Relaxed structures from a DFT study of these cases:
- Zn (P63/mmc)
- pseudomorphic Zn on Hf(0001)

They can include metastable forms and reference structures, such as a clean host or a free molecule. Learned potentials proposed many of the starting structures, and made any amorphous part.

Whole layers (Hf8Zn, net moment 1.5 μB), relaxed in r2SCAN+rVV10 with the first 2 atoms held:
9
Lattice="3.1861 0 0 1.5931 2.7592 0 0 0 39.6" pbc="T T F"
Hf 0 0 2
Hf 3.186 1.839 4.513
Hf 0 0 7.076
Hf 3.186 1.839 9.573
Hf 0 0 12.093
Hf 3.186 1.84 14.6
Hf 0 0 17.13
Hf 3.187 1.84 19.61
Zn 0.001 0 21.786

Whole layers (Hf8Zn, net moment 1.2 μB), relaxed in r2SCAN+rVV10 with the first 2 atoms held:
9
Lattice="3.1861 0 0 1.5931 2.7592 0 0 0 39.6" pbc="T T F"
Hf 0 0 2
Hf 3.186 1.839 4.513
Hf 0 0 7.075
Hf 3.186 1.839 9.572
Hf 0 0 12.095
Hf 3.186 1.839 14.595
Hf 0 0 17.137
Hf 3.186 1.839 19.608
Zn 1.593 0.92 21.773

Whole layers (Hf8Zn), relaxed in PBEsol with the first 2 atoms held:
9
Lattice="3.1596 0 0 1.5798 2.7363 0 0 0 39.2705" pbc="T T F"
Hf 0 0 1.983
Hf 3.16 1.824 4.475
Hf 0 0 7.015
Hf 3.16 1.824 9.504
Hf 0 0 12.004
Hf 3.16 1.824 14.501
Hf 0 0 17.011
Hf 3.16 1.824 19.47
Zn 0 0 21.648

Whole layers (Hf8Zn), relaxed in rev-vdW-DF2 with the first 2 atoms held:
9
Lattice="3.1784 0 0 1.5892 2.7526 0 0 0 39.5042" pbc="T T F"
Hf 0 0 1.995
Hf 3.178 1.835 4.502
Hf 0 0 7.057
Hf 3.178 1.835 9.561
Hf 0 0 12.076
Hf 3.178 1.835 14.587
Hf 0 0 17.118
Hf 3.178 1.835 19.583
Zn 0 0 21.804

Whole layers (Hf8Zn, net moment 0.9 μB), relaxed in RPBE with the first 2 atoms held:
9
Lattice="3.2338 0 0 1.6169 2.8005 0 0 0 40.1928" pbc="T T F"
Hf 0 0 2.03
Hf 3.234 1.867 4.58
Hf 0 0 7.183
Hf 3.234 1.867 9.724
Hf 0 0 12.288
Hf 3.234 1.867 14.838
Hf 0 0 17.415
Hf 3.233 1.867 19.919
Zn 0 0 22.166

Whole layers (Hf8Zn2, net moment 0.9 μB), relaxed in r2SCAN+rVV10 with the first 2 atoms held:
10
Lattice="3.1861 0 0 1.5931 2.7592 0 0 0 39.6" pbc="T T F"
Hf 0 0 2
Hf 3.186 1.839 4.513
Hf 0.001 0.001 7.076
Hf 3.187 1.841 9.572
Hf 0.002 0.002 12.093
Hf 3.189 1.842 14.598
Hf 0.003 0.003 17.141
Hf 3.19 1.843 19.592
Zn 0.004 0.003 21.809
Zn 1.597 0.923 23.563

Whole layers (Hf8Zn2, net moment 0.9 μB), relaxed in r2SCAN+rVV10 with the first 2 atoms held:
10
Lattice="3.1861 0 0 1.5931 2.7592 0 0 0 39.6" pbc="T T F"
Hf 0 0 2
Hf 3.186 1.839 4.513
Hf 3.185 0 7.075
Hf 3.185 1.84 9.573
Hf 3.184 0 12.093
Hf 3.184 1.84 14.601
Hf 3.183 0 17.139
Hf 3.182 1.839 19.599
Zn 3.182 0 21.811
Zn 3.182 1.839 23.559

Whole layers (Hf8Zn2), relaxed in PBEsol with the first 2 atoms held:
10
Lattice="3.1596 0 0 1.5798 2.7363 0 0 0 39.2705" pbc="T T F"
Hf 0 0 1.983
Hf 3.16 1.824 4.475
Hf 0 0 7.014
Hf 3.16 1.824 9.505
Hf 0 0 12.003
Hf 3.16 1.824 14.502
Hf 0 0 17.012
Hf 3.16 1.824 19.468
Zn 0 0 21.68
Zn 3.16 1.824 23.466

Whole layers (Hf8Zn2), relaxed in rev-vdW-DF2 with the first 2 atoms held:
10
Lattice="3.1784 0 0 1.5892 2.7526 0 0 0 39.5042" pbc="T T F"
Hf 0 0 1.995
Hf 3.178 1.835 4.502
Hf 0 0 7.057
Hf 3.179 1.835 9.563
Hf 0.001 0 12.078
Hf 3.179 1.835 14.593
Hf 0.001 0 17.12
Hf 3.18 1.835 19.587
Zn 0.002 0 21.827
Zn 3.181 1.835 23.689

Whole layers (Hf8Zn2, net moment 0.5 μB), relaxed in RPBE with the first 2 atoms held:
10
Lattice="3.2338 0 0 1.6169 2.8005 0 0 0 40.1928" pbc="T T F"
Hf 0 0 2.03
Hf 3.234 1.867 4.58
Hf 0.001 0 7.183
Hf 3.235 1.867 9.725
Hf 1.619 2.8 12.29
Hf 3.236 1.867 14.84
Hf 0.004 0 17.422
Hf 3.238 1.867 19.917
Zn 0.005 0 22.196
Zn 3.239 1.867 24.093

Whole layers (Hf8Zn3, net moment 0.9 μB), relaxed in r2SCAN+rVV10 with the first 2 atoms held:
11
Lattice="3.1861 0 0 1.5931 2.7592 0 0 0 39.6" pbc="T T F"
Hf 0 0 2
Hf 3.186 1.839 4.513
Hf 0.001 0 7.075
Hf 3.188 1.84 9.571
Hf 0.003 0.001 12.095
Hf 3.19 1.84 14.591
Hf 0.004 0.001 17.15
Hf 3.191 1.84 19.598
Zn 0.005 0.001 21.818
Zn 3.191 1.841 23.625
Zn 0.005 0.001 25.376

Whole layers (Hf8Zn3, net moment 0.9 μB), relaxed in r2SCAN+rVV10 with the first 2 atoms held:
11
Lattice="3.1861 0 0 1.5931 2.7592 0 0 0 39.6" pbc="T T F"
Hf 0 0 2
Hf 3.186 1.839 4.513
Hf 1.593 2.759 7.075
Hf 3.187 1.839 9.571
Hf 1.594 2.758 12.095
Hf 3.187 1.838 14.593
Hf 1.597 2.759 17.151
Hf 3.192 1.84 19.597
Zn 0.005 0 21.822
Zn 3.191 1.84 23.646
Zn 1.598 0.92 25.418

Whole layers (Hf8Zn3), relaxed in PBEsol with the first 2 atoms held:
11
Lattice="3.1596 0 0 1.5798 2.7363 0 0 0 39.2705" pbc="T T F"
Hf 0 0 1.983
Hf 3.16 1.824 4.475
Hf 3.159 0 7.016
Hf 3.159 1.824 9.508
Hf 4.738 2.736 12.008
Hf 3.158 1.824 14.502
Hf 4.737 2.736 17.033
Hf 3.157 1.823 19.474
Zn 4.737 2.736 21.696
Zn 3.157 1.823 23.528
Zn 4.737 2.735 25.309

Whole layers (Hf8Zn3), relaxed in rev-vdW-DF2 with the first 2 atoms held:
11
Lattice="3.1784 0 0 1.5892 2.7526 0 0 0 39.5042" pbc="T T F"
Hf 0 0 1.995
Hf 3.178 1.835 4.502
Hf 3.178 0 7.056
Hf 3.177 1.835 9.562
Hf 4.765 2.752 12.078
Hf 3.175 1.834 14.587
Hf 4.764 2.752 17.131
Hf 3.175 1.834 19.581
Zn 4.764 2.752 21.824
Zn 3.175 1.834 23.707
Zn 4.765 2.752 25.559

Whole layers (Hf8Zn3, net moment 0.5 μB), relaxed in RPBE with the first 2 atoms held:
11
Lattice="3.2338 0 0 1.6169 2.8005 0 0 0 40.1928" pbc="T T F"
Hf 0 0 2.03
Hf 3.234 1.867 4.58
Hf 0 0 7.182
Hf 3.233 1.867 9.723
Hf 3.233 0 12.29
Hf 3.233 1.867 14.832
Hf 3.233 0 17.432
Hf 3.233 1.867 19.912
Zn 3.233 0 22.195
Zn 3.233 1.867 24.127
Zn 4.85 2.8 26.019

Whole layers (Hf8Zn, net moment 1.8 μB), relaxed in r2SCAN+rVV10 with the first 2 atoms held:
9
Lattice="3.1861 0 0 1.5931 2.7592 0 0 0 39.6" pbc="T T F"
Hf 0 0 2
Hf 3.186 1.839 4.513
Hf 0.001 0 7.075
Hf 3.187 1.84 9.576
Hf 0.002 0.001 12.083
Hf 3.188 1.841 14.636
Hf 0.003 0.002 17.086
Zn 3.189 1.841 19.361
Hf 0.003 0.002 21.611

Whole layers (Hf8Zn, net moment 1.9 μB), relaxed in r2SCAN+rVV10 with the first 2 atoms held:
9
Lattice="3.1861 0 0 1.5931 2.7592 0 0 0 39.6" pbc="T T F"
Hf 0 0 2
Hf 3.186 1.839 4.513
Hf 0 0 7.074
Hf 3.186 1.839 9.576
Hf 0 0 12.081
Hf 3.186 1.839 14.631
Hf 0 0 17.08
Zn 3.186 1.839 19.256
Hf 1.593 0.92 21.386

Whole layers (Hf8Zn, net moment 0.8 μB), relaxed in PBEsol with the first 2 atoms held:
9
Lattice="3.1596 0 0 1.5798 2.7363 0 0 0 39.2705" pbc="T T F"
Hf 0 0 1.983
Hf 3.16 1.824 4.475
Hf 0 0 7.015
Hf 3.16 1.824 9.505
Hf 0 0 11.994
Hf 3.16 1.824 14.527
Hf 0 0 16.958
Zn 3.16 1.824 19.148
Hf 1.58 0.912 21.297

Whole layers (Hf8Zn, net moment 0.7 μB), relaxed in rev-vdW-DF2 with the first 2 atoms held:
9
Lattice="3.1784 0 0 1.5892 2.7526 0 0 0 39.5042" pbc="T T F"
Hf 0 0 1.995
Hf 3.178 1.835 4.502
Hf 0 0 7.056
Hf 3.178 1.835 9.563
Hf 0 0 12.065
Hf 3.178 1.835 14.618
Hf 0 0 17.059
Zn 3.178 1.835 19.279
Hf 1.589 0.917 21.459

Whole layers (Hf8Zn, net moment 1.4 μB), relaxed in RPBE with the first 2 atoms held:
9
Lattice="3.2338 0 0 1.6169 2.8005 0 0 0 40.1928" pbc="T T F"
Hf 0 0 2.03
Hf 3.234 1.867 4.58
Hf 0 0 7.179
Hf 3.234 1.867 9.725
Hf 0 0 12.27
Hf 3.234 1.867 14.87
Hf 0 0 17.346
Zn 3.234 1.867 19.61
Hf 1.617 0.933 21.824
